Relaxed structures from a DFT study of the Ga vacancy at the Ga core of the 30° Shockley partial in GaAs (F-43m)

They can include metastable forms and reference structures, such as a clean host or a free molecule. Learned potentials proposed many of the starting structures, and made any amorphous part.

The defect in the dipole's cell (As288Ga287, charge -3), relaxed in r2SCAN:
575
Lattice="21.4436 -19.6645 0.9696 20.3312 19.6645 -0.8532 0 0 16.0337" pbc="T T T"
As 12.503 9.409 -0.36
Ga 28.715 10.215 -0.288
As 17.205 6.141 -0.183
As 24.152 6.123 -0.153
Ga 19.537 6.949 -0.151
Ga 26.457 6.935 -0.207
As 19.496 9.398 -0.163
As 26.424 9.385 -0.212
Ga 14.852 10.208 -0.232
Ga 21.825 10.191 -0.159
As 14.869 12.671 -0.205
Ga 24.114 13.454 -0.15
As 21.915 2.859 -0.072
Ga 17.269 3.694 -0.118
Ga 24.224 3.679 -0.099
As 21.803 12.652 -0.122
Ga 17.214 13.468 -0.132
As 24.132 15.919 -0.075
Ga 22.028 0.413 0.044
As 17.261 15.932 -0.045
Ga 19.597 16.758 -0.019
As 12.967 -0.455 0.142
Ga 15.212 0.421 0.052
Ga 26.864 -2.855 0.235
Ga 12.979 -2.917 0.288
As 31.649 -3.587 0.395
Ga 10.717 -6.311 0.47
Ga 31.633 -6.07 0.495
As 10.752 -3.899 0.478
As 8.384 -7.012 0.596
Ga 6.091 -2.915 0.721
Ga 34.012 -2.815 0.861
As 6.137 -0.433 0.862
Ga 3.898 0.435 0.968
As 41.23 -0.432 1.101
Ga 38.942 0.403 1.161
As 4.218 2.883 1.205
As 34.168 -0.369 1.279
Ga 6.578 3.686 1.267
As 6.635 6.145 1.369
Ga 34.49 3.745 1.506
As 34.526 6.188 1.536
Ga 8.982 6.931 1.557
Ga 11.336 10.251 1.618
As 11.426 2.811 1.683
As 32.192 2.993 1.675
As 13.695 6.135 1.722
Ga 29.904 6.994 1.67
As 29.89 9.433 1.693
As 9.578 -0.626 1.768
Ga 13.745 3.68 1.799
Ga 27.68 3.682 1.848
As 27.623 6.133 1.79
Ga 16.033 6.95 1.813
As 16.016 9.404 1.789
Ga 25.265 10.182 1.81
As 25.253 12.642 1.844
As 18.438 2.867 1.912
As 25.383 2.857 1.912
Ga 20.754 3.691 1.923
As 20.686 6.135 1.871
Ga 23.007 6.946 1.86
As 22.955 9.392 1.856
Ga 18.362 10.197 1.868
As 18.352 12.659 1.882
Ga 20.685 13.456 1.922
As 23.219 -0.413 2.049
As 30.046 -0.41 1.954
Ga 25.522 0.411 2.008
As 20.712 15.926 1.982
Ga 23.026 16.757 1.966
As 16.277 -0.409 2.114
Ga 11.76 0.395 2.076
Ga 18.576 0.423 2.069
As 18.732 -16.792 2.209
Ga 21.042 -15.959 2.177
As 21.041 -3.678 2.19
Ga 16.404 -2.861 2.216
Ga 23.355 -2.86 2.191
As 21.104 -13.501 2.252
Ga 16.495 -12.668 2.313
Ga 23.423 -12.681 2.262
As 16.499 -10.217 2.336
As 23.447 -10.223 2.289
Ga 18.806 -9.401 2.291
Ga 25.773 -9.41 2.332
As 25.767 -6.953 2.306
As 18.786 -6.948 2.274
Ga 21.097 -6.13 2.257
As 14.113 -3.702 2.308
As 28.055 -3.677 2.284
Ga 30.38 -2.822 2.321
Ga 14.146 -6.157 2.353
Ga 28.097 -6.133 2.378
Ga 9.545 -3.017 2.411
Ga 32.175 0.652 2.376
As 30.45 -10.257 2.482
Ga 11.869 -9.445 2.466
As 11.855 -7 2.497
As 32.802 -6.936 2.535
Ga 7.218 -6.217 2.619
As 7.244 -3.765 2.673
Ga 35.154 -6.161 2.762
As 35.2 -3.699 2.844
Ga 7.486 0.408 2.751
Ga 37.564 -2.905 2.942
As 2.833 -0.432 2.978
Ga 0.55 0.413 3.038
As 37.796 -0.443 3.148
Ga 35.515 0.36 3.244
As 7.792 2.826 3.259
As 35.619 2.853 3.46
Ga 10.166 3.587 3.609
As 10.163 6.072 3.593
Ga 33.373 6.989 3.561
As 12.498 9.406 3.648
Ga 31.082 3.847 3.689
As 31.048 6.262 3.681
Ga 12.497 6.932 3.701
Ga 28.717 10.213 3.718
As 14.929 2.86 3.846
As 28.841 2.863 3.843
As 17.202 6.137 3.833
Ga 26.453 6.955 3.796
As 26.423 9.401 3.809
Ga 14.844 10.21 3.788
As 14.863 12.676 3.808
As 21.918 2.867 3.94
Ga 17.26 3.689 3.899
Ga 24.222 3.693 3.909
As 24.154 6.133 3.868
Ga 19.536 6.964 3.884
As 19.513 9.409 3.877
As 21.809 12.636 3.917
Ga 17.215 13.462 3.911
Ga 24.113 13.453 3.884
As 24.174 15.929 3.938
Ga 22.061 0.423 4.043
Ga 28.915 0.385 3.978
Ga 21.887 10.15 3.957
As 17.245 15.929 3.978
Ga 19.577 16.757 4.008
As 19.767 -0.408 4.064
As 26.628 -0.418 4.058
Ga 15.054 0.418 4.088
As 22.184 -16.784 4.174
Ga 17.58 -15.966 4.231
Ga 24.511 -15.953 4.185
As 17.575 -3.684 4.218
As 24.531 -3.686 4.22
Ga 19.876 -2.857 4.185
As 12.73 -0.434 4.2
As 17.638 -13.504 4.299
As 24.582 -13.495 4.269
Ga 19.947 -12.681 4.265
Ga 26.914 -12.683 4.332
As 19.962 -10.223 4.292
Ga 22.278 -9.405 4.29
As 15.323 -6.961 4.341
As 22.263 -6.95 4.271
Ga 17.624 -6.136 4.28
Ga 24.586 -6.138 4.294
Ga 12.93 -2.885 4.301
Ga 26.851 -2.859 4.253
As 13.045 -10.24 4.439
As 26.949 -10.22 4.35
Ga 15.341 -9.411 4.352
As 29.302 -6.932 4.408
As 31.666 -3.585 4.4
Ga 29.287 -9.406 4.46
Ga 10.652 -6.15 4.49
Ga 31.639 -6.07 4.502
As 10.63 -3.666 4.503
As 8.372 -6.999 4.61
Ga 6.153 -2.917 4.729
As 6.412 -0.445 4.822
Ga 34.054 -2.853 4.856
Ga 4.085 0.411 4.941
Ga 32.26 0.648 4.86
As 41.158 -0.43 5.131
Ga 38.873 0.408 5.204
As 4.246 2.873 5.203
As 34.383 -0.435 5.275
Ga 6.593 3.677 5.261
As 6.645 6.14 5.365
Ga 34.511 3.751 5.485
As 34.533 6.193 5.544
As 32.229 2.974 5.638
Ga 8.987 6.93 5.558
Ga 11.335 10.252 5.626
As 11.381 2.784 5.714
As 13.679 6.115 5.734
Ga 29.887 7.007 5.709
As 29.877 9.443 5.718
Ga 13.721 3.655 5.816
Ga 27.664 3.697 5.827
As 27.606 6.146 5.802
Ga 16.018 6.945 5.825
Ga 23.003 7.073 5.848
As 16.015 9.397 5.791
Ga 25.143 10.139 5.803
As 30.245 -0.352 5.948
As 18.446 2.872 5.918
As 25.371 2.866 5.923
Ga 20.755 3.723 5.931
As 20.699 6.158 5.892
As 18.379 12.635 5.888
As 25.23 12.616 5.875
Ga 18.594 0.428 6.041
Ga 25.482 0.419 6.047
Ga 18.386 10.151 5.959
Ga 20.734 13.434 6.012
As 20.721 15.918 5.979
Ga 23.025 16.766 5.965
As 16.303 -0.414 6.061
As 23.192 -0.413 6.076
As 22.84 9.475 6.076
As 18.717 -16.788 6.222
Ga 21.032 -15.956 6.189
As 21.038 -3.679 6.205
Ga 16.405 -2.865 6.21
Ga 23.35 -2.859 6.203
As 21.1 -13.497 6.261
Ga 16.5 -12.665 6.319
Ga 23.419 -12.673 6.272
As 16.501 -10.215 6.348
As 23.448 -10.216 6.297
Ga 18.807 -9.4 6.303
Ga 25.776 -9.402 6.343
As 18.784 -6.947 6.288
As 25.776 -6.944 6.314
Ga 14.149 -6.161 6.347
Ga 21.096 -6.13 6.269
As 14.114 -3.708 6.286
As 28.078 -3.657 6.288
Ga 30.408 -2.784 6.319
Ga 11.615 0.382 6.274
Ga 11.859 -9.448 6.442
As 11.856 -7.005 6.439
Ga 28.108 -6.118 6.384
As 30.451 -10.258 6.489
As 32.798 -6.935 6.546
Ga 7.181 -6.238 6.639
Ga 9.506 -3.018 6.628
As 7.215 -3.788 6.719
Ga 35.15 -6.161 6.781
As 35.187 -3.696 6.88
As 2.872 -0.42 6.917
Ga 37.546 -2.892 6.964
Ga 0.584 0.417 6.994
Ga 7.343 0.431 6.951
As 37.713 -0.424 7.203
As 9.509 -0.62 7.258
Ga 35.42 0.438 7.334
As 7.754 2.853 7.288
As 35.602 2.899 7.48
Ga 10.144 3.605 7.631
As 10.153 6.083 7.605
Ga 33.363 6.993 7.567
Ga 31.081 3.731 7.674
As 31.064 6.183 7.676
Ga 12.492 6.935 7.708
As 12.497 9.407 7.656
Ga 28.674 10.211 7.73
As 28.81 2.888 7.838
As 17.215 6.146 7.832
Ga 26.423 6.959 7.811
As 26.386 9.401 7.806
As 19.748 9.492 7.85
Ga 14.847 10.2 7.784
As 14.874 12.667 7.811
Ga 29 0.447 7.911
As 14.949 2.857 7.851
As 21.914 2.869 7.945
Ga 17.264 3.707 7.898
Ga 24.213 3.72 7.918
As 24.123 6.153 7.865
Ga 19.516 7.084 7.865
As 21.806 12.38 7.904
Ga 23.98 13.431 7.87
Ga 17.23 13.457 7.886
As 24.133 15.909 7.944
As 26.7 -0.405 8.032
As 17.267 15.927 7.972
Ga 19.603 16.764 7.999
As 19.725 -0.405 8.081
Ga 15.209 0.422 8.069
Ga 22.026 0.426 8.061
As 22.192 -16.782 8.173
Ga 17.58 -15.959 8.248
Ga 24.52 -15.954 8.183
As 17.558 -3.679 8.228
As 24.541 -3.678 8.225
Ga 19.863 -2.853 8.194
As 12.965 -0.457 8.159
As 17.637 -13.499 8.31
As 24.586 -13.497 8.268
Ga 19.947 -12.679 8.276
Ga 26.92 -12.693 8.334
As 19.966 -10.221 8.301
Ga 22.282 -9.403 8.299
As 22.27 -6.948 8.278
Ga 17.612 -6.133 8.29
Ga 24.592 -6.131 8.301
Ga 12.975 -2.919 8.305
Ga 26.863 -2.85 8.252
As 13.022 -10.22 8.446
As 26.95 -10.227 8.357
Ga 15.328 -9.41 8.361
As 15.307 -6.957 8.352
As 29.298 -6.935 8.417
As 31.65 -3.588 8.412
Ga 29.286 -9.41 8.467
Ga 10.705 -6.314 8.488
Ga 31.633 -6.071 8.512
As 10.749 -3.902 8.495
As 8.375 -7.016 8.613
Ga 6.079 -2.914 8.738
Ga 34.014 -2.815 8.878
As 6.137 -0.431 8.88
Ga 3.899 0.439 8.985
As 41.228 -0.426 9.118
Ga 38.942 0.407 9.178
As 4.217 2.887 9.222
As 34.168 -0.369 9.295
Ga 6.577 3.687 9.284
As 6.634 6.146 9.386
Ga 34.489 3.746 9.522
As 34.524 6.189 9.552
Ga 8.981 6.931 9.574
As 22.821 9.476 9.623
Ga 11.335 10.251 9.633
As 11.424 2.809 9.7
As 32.19 2.994 9.69
As 13.691 6.133 9.738
Ga 29.892 6.997 9.688
As 29.878 9.436 9.705
Ga 18.392 10.161 9.742
As 9.576 -0.628 9.785
Ga 13.742 3.68 9.812
As 27.61 6.141 9.802
Ga 16.027 6.957 9.81
As 16.02 9.407 9.799
Ga 25.135 10.146 9.825
As 25.235 12.625 9.829
Ga 20.732 13.447 9.797
As 18.441 2.871 9.924
As 25.377 2.865 9.922
Ga 20.751 3.723 9.931
Ga 27.672 3.692 9.865
As 20.697 6.157 9.855
Ga 23 7.077 9.878
As 18.378 12.642 9.884
As 30.045 -0.409 9.969
Ga 25.519 0.419 10.023
As 20.714 15.923 9.996
Ga 23.019 16.763 9.964
As 16.277 -0.408 10.129
As 23.218 -0.411 10.063
Ga 11.757 0.394 10.091
Ga 18.576 0.429 10.084
As 18.731 -16.789 10.226
Ga 21.042 -15.957 10.193
As 21.041 -3.678 10.206
Ga 16.403 -2.86 10.233
Ga 23.355 -2.858 10.207
As 21.105 -13.499 10.268
Ga 16.494 -12.668 10.329
Ga 23.424 -12.681 10.279
As 23.448 -10.223 10.306
Ga 18.806 -9.401 10.307
Ga 25.774 -9.41 10.349
As 25.767 -6.953 10.322
As 18.786 -6.948 10.29
Ga 21.098 -6.129 10.273
As 14.112 -3.703 10.324
As 28.054 -3.677 10.3
Ga 30.379 -2.821 10.337
As 16.499 -10.217 10.351
Ga 14.143 -6.158 10.369
Ga 28.097 -6.132 10.394
Ga 9.539 -3.02 10.426
Ga 32.174 0.652 10.39
As 30.449 -10.257 10.501
Ga 11.858 -9.445 10.482
As 11.853 -7 10.511
As 32.801 -6.936 10.552
Ga 7.187 -6.224 10.628
As 7.24 -3.769 10.685
Ga 35.155 -6.163 10.769
Ga 7.486 0.411 10.765
As 35.202 -3.7 10.859
Ga 37.567 -2.904 10.95
As 2.834 -0.427 10.995
Ga 0.551 0.416 11.054
As 37.796 -0.442 11.164
Ga 35.516 0.36 11.26
As 7.792 2.827 11.277
As 35.619 2.853 11.476
Ga 10.166 3.588 11.625
As 10.163 6.074 11.611
Ga 33.373 6.988 11.577
Ga 31.081 3.847 11.705
As 31.047 6.261 11.693
Ga 12.497 6.933 11.714
As 12.499 9.407 11.666
Ga 28.712 10.214 11.732
As 17.202 6.137 11.836
Ga 19.536 6.965 11.849
Ga 26.451 6.956 11.818
As 19.514 9.41 11.829
As 26.416 9.401 11.795
Ga 14.846 10.212 11.782
Ga 21.887 10.153 11.756
As 14.863 12.677 11.82
Ga 24.112 13.455 11.848
As 14.929 2.86 11.86
As 21.918 2.866 11.944
As 28.84 2.862 11.855
Ga 17.26 3.69 11.905
Ga 24.222 3.692 11.924
As 24.152 6.131 11.856
As 21.808 12.638 11.869
Ga 17.216 13.463 11.87
As 24.174 15.93 11.941
Ga 28.915 0.384 11.993
As 17.246 15.93 11.99
Ga 19.576 16.762 12.001
As 19.767 -0.408 12.079
As 26.628 -0.419 12.071
Ga 15.054 0.418 12.102
Ga 22.062 0.423 12.057
As 22.183 -16.781 12.191
Ga 17.579 -15.965 12.248
Ga 24.511 -15.952 12.202
As 17.575 -3.684 12.233
As 24.531 -3.686 12.235
Ga 19.876 -2.857 12.201
As 12.73 -0.434 12.215
As 17.638 -13.503 12.315
As 24.582 -13.494 12.287
Ga 19.947 -12.681 12.281
Ga 26.914 -12.683 12.35
As 19.963 -10.223 12.309
Ga 22.279 -9.405 12.306
As 22.263 -6.95 12.287
Ga 17.624 -6.136 12.296
Ga 24.586 -6.138 12.311
Ga 12.93 -2.885 12.317
Ga 26.851 -2.86 12.268
As 26.949 -10.22 12.368
Ga 15.341 -9.411 12.367
As 15.322 -6.962 12.357
As 29.302 -6.932 12.425
As 31.666 -3.586 12.416
As 13.044 -10.24 12.452
Ga 29.287 -9.406 12.477
Ga 10.652 -6.15 12.503
Ga 31.639 -6.07 12.517
As 10.63 -3.667 12.517
As 8.37 -6.999 12.614
Ga 6.154 -2.916 12.735
As 6.412 -0.444 12.837
Ga 34.054 -2.853 12.869
Ga 32.26 0.647 12.875
Ga 4.085 0.412 12.956
As 41.157 -0.428 13.148
Ga 38.872 0.409 13.22
As 4.246 2.874 13.22
As 34.384 -0.435 13.29
Ga 6.593 3.677 13.278
As 6.645 6.14 13.383
Ga 34.512 3.75 13.5
As 34.534 6.192 13.559
Ga 8.987 6.931 13.575
Ga 11.336 10.253 13.642
As 11.384 2.787 13.731
As 32.23 2.973 13.652
Ga 29.898 7.004 13.726
As 29.885 9.441 13.726
Ga 13.726 3.656 13.83
Ga 27.67 3.687 13.844
As 13.683 6.118 13.75
As 27.617 6.137 13.812
Ga 16.025 6.941 13.824
As 16.013 9.397 13.803
As 22.953 9.39 13.849
Ga 18.361 10.193 13.834
Ga 25.263 10.179 13.82
As 18.443 2.867 13.93
As 25.376 2.856 13.934
Ga 20.758 3.691 13.939
As 20.688 6.134 13.877
Ga 23.009 6.945 13.866
As 25.247 12.636 13.857
As 18.355 12.655 13.889
Ga 20.689 13.457 13.885
As 30.246 -0.354 13.962
As 20.72 15.927 13.988
Ga 23.033 16.764 13.962
As 16.302 -0.415 14.076
As 23.193 -0.416 14.09
Ga 18.594 0.422 14.056
Ga 25.485 0.409 14.063
As 18.716 -16.787 14.238
Ga 21.032 -15.956 14.205
As 21.038 -3.68 14.221
Ga 16.405 -2.866 14.226
Ga 23.35 -2.862 14.219
As 21.099 -13.498 14.279
Ga 16.501 -12.666 14.335
Ga 23.418 -12.674 14.289
As 23.447 -10.217 14.315
Ga 18.807 -9.4 14.319
As 18.784 -6.947 14.304
As 25.775 -6.944 14.331
Ga 21.095 -6.132 14.286
As 14.115 -3.707 14.302
As 28.078 -3.658 14.304
Ga 30.408 -2.786 14.335
Ga 11.619 0.385 14.289
As 16.501 -10.215 14.364
Ga 25.775 -9.403 14.36
Ga 14.151 -6.161 14.363
Ga 28.108 -6.119 14.4
As 30.452 -10.257 14.507
Ga 11.867 -9.448 14.458
As 11.858 -7.005 14.452
As 32.798 -6.934 14.563
Ga 7.211 -6.229 14.647
Ga 9.512 -3.015 14.642
As 7.218 -3.782 14.731
Ga 35.149 -6.158 14.79
As 35.185 -3.695 14.896
As 2.872 -0.424 14.933
Ga 37.543 -2.893 14.971
Ga 0.583 0.415 15.01
Ga 7.344 0.429 14.965
As 37.713 -0.425 15.219
As 9.512 -0.618 15.274
As 7.755 2.852 15.305
Ga 35.419 0.437 15.35
As 35.602 2.899 15.497
Ga 10.146 3.605 15.648
As 10.156 6.085 15.622
Ga 33.37 6.992 15.584
Ga 31.086 3.727 15.691
As 31.071 6.179 15.692
Ga 12.496 6.936 15.725
Ga 29.003 0.441 15.928
As 14.951 2.859 15.868
As 28.816 2.882 15.855
As 26.702 -0.41 16.049
As 19.724 -0.408 16.098
As 22.192 -16.784 16.19
Ga 24.52 -15.956 16.2
As 17.558 -3.68 16.245
As 24.541 -3.679 16.242
Ga 19.863 -2.856 16.211
Ga 17.58 -15.961 16.264
As 17.637 -13.5 16.328
As 24.585 -13.498 16.286
Ga 19.947 -12.679 16.293
As 19.966 -10.222 16.318
Ga 22.281 -9.403 16.316
As 22.269 -6.948 16.295
Ga 17.613 -6.133 16.307
Ga 24.591 -6.133 16.318
Ga 26.919 -12.693 16.351
As 26.949 -10.227 16.374
Ga 15.332 -9.41 16.377
As 15.308 -6.957 16.369
As 29.298 -6.935 16.434
As 13.028 -10.221 16.462
Ga 29.285 -9.409 16.484
